Relaxed surfaces of Rh5Ge3 (P63/mcm)

Miller indices refer to the conventional cell with roughly a = 7.1 Å, c = 5.2 Å. A slab's termination, or an adsorbate's site, needn't be the most stable one. Unless it was free, the lattice is the bulk crystal's, which may come from another functional.

A (0001) slab with C added as an adsorbate (1 C, 12 Ge and 20 Rh atoms), relaxed in RPBE with the first 23 atoms held:
33
Lattice="7.2969 0 0 -3.6485 6.3193 0 0 0 25.0717" pbc="T T F"
Rh 0 4.213 6.066
Ge -1.423 2.482 7.147
Ge 2.21 3.846 7.147
Ge -0.787 6.311 7.147
Rh 0.889 1.549 7.661
Rh -2.751 4.775 7.661
Rh 1.862 6.314 7.661
Rh 3.648 2.106 8.384
Rh 0 4.213 8.637
Rh 2.112 0 9.944
Ge 4.586 0 9.944
Rh -1.056 1.829 9.944
Ge 1.355 2.348 9.944
Ge -2.293 3.972 9.944
Rh 2.593 4.491 9.944
Rh 3.648 2.106 11.286
Rh 0 4.213 11.286
Ge 2.711 0 12.627
Rh 5.185 0 12.627
Rh 1.056 1.829 12.627
Ge -1.355 2.348 12.627
Ge 2.293 3.972 12.627
Rh -2.593 4.491 12.627
Rh 3.564 2.171 13.967
Rh 0.213 4.113 14.21
Rh 6.171 1.614 15.02
Rh 2.977 5.085 14.993
Rh -1.627 6.098 15.071
C 0.278 0.417 15.277
Ge 1.512 2.499 15.537
Ge 5.071 3.754 15.549
Ge 0.787 6.237 15.519
Rh 3.642 2.01 16.576

A (0001) slab with C added as an adsorbate (1 C, 12 Ge and 20 Rh atoms), relaxed in RPBE with the first 23 atoms held:
33
Lattice="7.2969 0 0 -3.6485 6.3193 0 0 0 25.0717" pbc="T T F"
Rh 0 4.213 6.066
Ge -1.423 2.482 7.147
Ge 2.21 3.846 7.147
Ge -0.787 6.311 7.147
Rh 0.889 1.549 7.661
Rh -2.751 4.775 7.661
Rh 1.862 6.314 7.661
Rh 3.648 2.106 8.384
Rh 0 4.213 8.637
Rh 2.112 0 9.944
Ge 4.586 0 9.944
Rh -1.056 1.829 9.944
Ge 1.355 2.348 9.944
Ge -2.293 3.972 9.944
Rh 2.593 4.491 9.944
Rh 3.648 2.106 11.286
Rh 0 4.213 11.286
Ge 2.711 0 12.627
Rh 5.185 0 12.627
Rh 1.056 1.829 12.627
Ge -1.355 2.348 12.627
Ge 2.293 3.972 12.627
Rh -2.593 4.491 12.627
Rh 3.767 2.143 14.015
Rh -0.19 4.033 14.186
Rh 1.945 0.095 14.994
Rh 6.56 1.234 15.013
Rh 2.58 4.641 14.956
Ge 0.702 6.199 15.23
Ge 1.442 2.482 15.358
Ge -2.374 4.12 15.425
C 5.52 1.62 16.443
Rh 3.837 2.275 16.686

A (0001) slab (12 Ge and 20 Rh atoms), relaxed in RPBE with the first 23 atoms held:
32
Lattice="7.2969 0 0 -3.6485 6.3193 0 0 0 25.0717" pbc="T T F"
Rh 0 4.213 6.066
Ge -1.423 2.482 7.147
Ge 2.21 3.846 7.147
Ge -0.787 6.311 7.147
Rh 0.889 1.549 7.661
Rh -2.751 4.775 7.661
Rh 1.862 6.314 7.661
Rh 3.648 2.106 8.384
Rh 0 4.213 8.637
Rh 2.112 0 9.944
Ge 4.586 0 9.944
Rh -1.056 1.829 9.944
Ge 1.355 2.348 9.944
Ge -2.293 3.972 9.944
Rh 2.593 4.491 9.944
Rh 3.648 2.106 11.286
Rh 0 4.213 11.286
Ge 2.711 0 12.627
Rh 5.185 0 12.627
Rh 1.056 1.829 12.627
Ge -1.355 2.348 12.627
Ge 2.293 3.972 12.627
Rh -2.593 4.491 12.627
Rh 3.649 2.107 13.936
Rh 0 4.213 14.184
Rh 1.784 0.006 14.91
Rh 6.4 1.542 14.91
Rh 2.762 4.772 14.91
Ge 4.435 0.007 15.426
Ge 1.438 2.475 15.426
Ge 5.073 3.837 15.427
Rh 3.649 2.106 16.508

A (0001) slab (12 Ge and 20 Rh atoms), relaxed in r2SCAN with the first 14 atoms held:
32
Lattice="7.1903 0 0 -3.5951 6.227 0 0 0 24.9018" pbc="T T F"
Rh 2.084 0 11.131
Ge 4.525 0 11.131
Rh -1.042 1.805 11.131
Ge 1.333 2.309 11.131
Ge -2.262 3.918 11.131
Rh 2.553 4.422 11.131
Rh 3.595 2.076 12.451
Rh 0 4.151 12.451
Ge 2.666 0 13.771
Rh 5.106 0 13.771
Rh 1.042 1.805 13.771
Ge -1.333 2.309 13.771
Ge 2.262 3.918 13.771
Rh -2.553 4.422 13.771
Rh 0 4.151 7.319
Ge -1.402 2.445 8.377
Ge 2.179 3.79 8.377
Ge -0.777 6.219 8.377
Rh 0.873 1.523 8.884
Rh -2.713 4.71 8.884
Rh 1.84 6.221 8.884
Rh 3.595 2.076 9.593
Rh 0 4.151 9.845
Rh 3.595 2.076 15.057
Rh 0 4.151 15.309
Rh 1.755 0.006 16.018
Rh 6.308 1.517 16.018
Rh 2.722 4.704 16.018
Ge 4.372 0.008 16.525
Ge 1.416 2.437 16.525
Ge 4.997 3.782 16.525
Rh 3.595 2.076 17.583

A (0001) slab (12 Ge and 20 Rh atoms), relaxed in r2SCAN with the first 16 atoms held:
32
Lattice="7.1903 0 0 -3.5951 6.227 0 0 0 23.5815" pbc="T T F"
Rh 3.595 2.076 9.81
Rh 0 4.151 9.81
Rh 2.084 0 11.131
Ge 4.525 0 11.131
Rh -1.042 1.805 11.131
Ge 1.333 2.309 11.131
Ge -2.262 3.918 11.131
Rh 2.553 4.422 11.131
Rh 3.595 2.076 12.451
Rh 0 4.151 12.451
Ge 2.666 0 13.771
Rh 5.106 0 13.771
Rh 1.042 1.805 13.771
Ge -1.333 2.309 13.771
Ge 2.262 3.918 13.771
Rh -2.553 4.422 13.771
Rh 3.595 2.076 7.27
Rh 0 4.151 7.27
Ge 2.672 0 8.128
Ge -1.336 2.314 8.128
Ge 2.259 3.913 8.128
Rh 5.202 0 8.793
Rh 0.994 1.722 8.793
Rh -2.601 4.505 8.793
Rh 3.595 2.076 15.242
Rh 0 4.151 15.242
Rh 1.749 0 16.016
Rh -0.874 1.515 16.016
Rh 2.721 4.712 16.016
Ge 4.372 0 16.328
Ge 1.409 2.441 16.328
Ge -2.186 3.786 16.328

A (10-12) slab (30 Ge and 50 Rh atoms), relaxed in r2SCAN with the first 28 atoms held:
80
Lattice="7.1903 0 0 0 13.5273 0 0 0 25.8662" pbc="T T F"
Rh 3.595 2.942 10.907
Rh 0 9.705 10.907
Rh 4.637 5.617 11.207
Rh 6.148 12.381 11.207
Ge 2.262 5.154 11.403
Ge 1.333 11.917 11.403
Ge 5.857 3.672 12.032
Ge 4.928 10.435 12.032
Rh 1.042 3.208 12.229
Rh 2.553 9.971 12.229
Rh 0 5.883 12.528
Rh 3.595 12.647 12.528
Ge 2.666 1.546 12.933
Rh 5.106 1.546 12.933
Ge 0.929 8.31 12.933
Rh 5.679 8.31 12.933
Rh 3.595 3.973 13.338
Rh 0 10.736 13.338
Rh 2.553 6.648 13.638
Rh 1.042 13.412 13.638
Ge 4.928 6.184 13.834
Ge 5.857 12.948 13.834
Ge 1.333 4.702 14.463
Ge 2.262 11.466 14.463
Rh 6.148 4.239 14.659
Rh 4.637 11.002 14.659
Rh 3.595 0.151 14.959
Rh 0 6.914 14.959
Ge 5.923 1.589 7.31
Ge 4.862 8.353 7.31
Rh 7.151 3.679 7.716
Rh 3.634 10.442 7.716
Ge 0.727 6.109 7.939
Ge 2.868 12.872 7.939
Rh 0.819 0.731 8.194
Rh 2.777 7.494 8.194
Rh 3.671 1.699 8.466
Rh 5.355 6.258 8.452
Rh 7.114 8.462 8.466
Rh 5.431 13.021 8.452
Ge 4.901 3.905 8.711
Ge 5.885 10.668 8.711
Rh 2.702 4.893 8.998
Rh 0.893 11.656 8.998
Ge 1.472 2.73 9.421
Ge 2.123 9.494 9.421
Rh 6.181 2.213 9.944
Rh 4.604 8.977 9.944
Rh 0.061 4.889 10.076
Rh 3.534 11.652 10.076
Ge 4.506 0.52 10.53
Ge 6.279 7.283 10.53
Rh 2.063 0.578 10.661
Rh 1.533 7.342 10.661
Rh 2.063 2.514 15.205
Rh 1.533 9.278 15.205
Ge 4.506 2.573 15.336
Ge 6.279 9.336 15.336
Rh 3.534 4.967 15.79
Rh 0.061 11.731 15.79
Rh 6.181 0.879 15.922
Rh 4.604 7.643 15.922
Ge 1.472 0.362 16.445
Ge 2.123 7.126 16.445
Rh 0.893 4.963 16.868
Rh 2.702 11.727 16.868
Ge 5.885 5.952 17.155
Ge 4.901 12.715 17.155
Rh 3.671 1.394 17.4
Rh 5.431 3.598 17.414
Rh 7.114 8.157 17.4
Rh 5.355 10.362 17.414
Rh 0.819 2.362 17.672
Rh 2.777 9.125 17.672
Ge 2.868 3.747 17.927
Ge 0.727 10.511 17.927
Rh 3.634 6.177 18.151
Rh 7.151 12.941 18.151
Ge 5.923 1.504 18.557
Ge 4.862 8.267 18.557

A (11-22) slab (30 Ge and 50 Rh atoms), relaxed in r2SCAN with the first 22 atoms held:
80
Lattice="8.9212 0 0 0 12.4539 0 0 0 23.8804" pbc="T T F"
Rh 4.519 4.422 10.259
Ge 8.889 6.227 10.326
Rh 4.519 8.032 10.259
Ge 2.93 0 11.426
Rh 7.3 1.805 11.493
Rh 7.3 10.649 11.493
Ge 2.605 3.918 11.665
Ge 2.605 8.536 11.665
Rh 6.922 6.227 11.771
Rh 4.461 2.076 11.94
Rh 0 4.151 11.94
Rh 0 8.303 11.94
Rh 4.461 10.378 11.94
Rh 1.999 6.227 12.11
Ge 6.316 3.918 12.215
Ge 6.316 8.536 12.215
Rh 1.621 1.805 12.387
Rh 1.621 10.649 12.387
Ge 5.991 0 12.454
Rh 4.402 4.422 13.621
Ge 0.032 6.227 13.554
Rh 4.402 8.032 13.621
Ge 8.883 0 7.257
Ge 8.332 3.86 7.483
Ge 8.332 8.594 7.483
Rh 4.255 1.784 7.564
Rh 1.269 2.159 7.625
Rh 1.269 10.295 7.625
Rh 4.255 10.67 7.564
Ge 3.174 3.906 7.702
Rh 5.771 4.141 7.687
Rh 5.771 8.313 7.687
Ge 3.174 8.548 7.702
Ge 2.685 0 7.859
Rh 8.007 6.227 8.072
Rh 3.495 6.227 8.299
Rh 7.557 1.705 8.393
Rh 7.557 10.749 8.393
Ge 5.786 6.227 9.032
Rh 1.37 4.486 9.347
Rh 1.37 7.968 9.347
Ge 5.514 2.328 9.541
Ge 5.514 10.126 9.541
Rh 0.925 0 9.601
Rh 2.831 2.059 9.835
Rh 7.336 4.147 9.826
Rh 7.336 8.306 9.826
Rh 2.831 10.395 9.835
Rh 4.968 0 10.082
Ge 0.339 2.339 10.092
Ge 0.339 10.115 10.092
Rh 3.953 0 13.798
Ge 8.583 2.339 13.788
Ge 8.583 10.115 13.788
Rh 6.09 2.059 14.046
Rh 6.09 10.395 14.046
Rh 1.586 4.147 14.054
Rh 1.586 8.306 14.054
Rh 7.996 0 14.279
Ge 3.408 2.328 14.34
Ge 3.408 10.126 14.34
Rh 7.551 4.486 14.533
Rh 7.551 7.968 14.533
Ge 3.136 6.227 14.848
Rh 1.364 1.705 15.487
Rh 1.364 10.749 15.487
Rh 5.427 6.227 15.581
Rh 0.914 6.227 15.809
Ge 6.236 0 16.021
Ge 5.747 3.906 16.179
Rh 3.15 4.141 16.193
Rh 3.15 8.313 16.193
Ge 5.747 8.548 16.179
Rh 4.666 1.784 16.316
Rh 7.652 2.159 16.256
Rh 7.652 10.295 16.256
Rh 4.666 10.67 16.316
Ge 0.589 3.86 16.397
Ge 0.589 8.594 16.397
Ge 0.038 0 16.623

A (10-10) slab (12 Ge and 20 Rh atoms), relaxed in r2SCAN with the first 10 atoms held:
32
Lattice="5.2809 0 0 0 7.1903 0 0 0 24.9892" pbc="T T F"
Ge 1.32 2.262 11.088
Ge 3.961 4.928 11.088
Rh 0 0 11.321
Rh 2.64 0 11.321
Rh 3.961 2.553 11.592
Rh 1.32 4.637 11.592
Ge 3.961 0.929 13.397
Rh 1.32 1.511 13.397
Rh 3.961 5.679 13.397
Ge 1.32 6.261 13.397
Ge 1.32 2.538 7.125
Ge 3.961 4.652 7.125
Rh 3.961 2.274 7.229
Rh 1.32 4.917 7.229
Rh 1.32 1.031 8.982
Rh 3.961 6.16 8.982
Rh 0 3.595 9.273
Rh 2.64 3.595 9.273
Ge 3.961 1.346 9.458
Ge 1.32 5.844 9.458
Rh 3.961 2.484 15.23
Rh 1.32 4.706 15.23
Rh 0 0 15.434
Rh 2.64 0 15.434
Ge 1.32 2.302 15.678
Ge 3.961 4.888 15.678
Ge 3.961 1.434 17.548
Rh 0 3.595 17.466
Rh 2.64 3.595 17.466
Ge 1.32 5.757 17.548
Rh 1.32 1.02 17.692
Rh 3.961 6.17 17.692
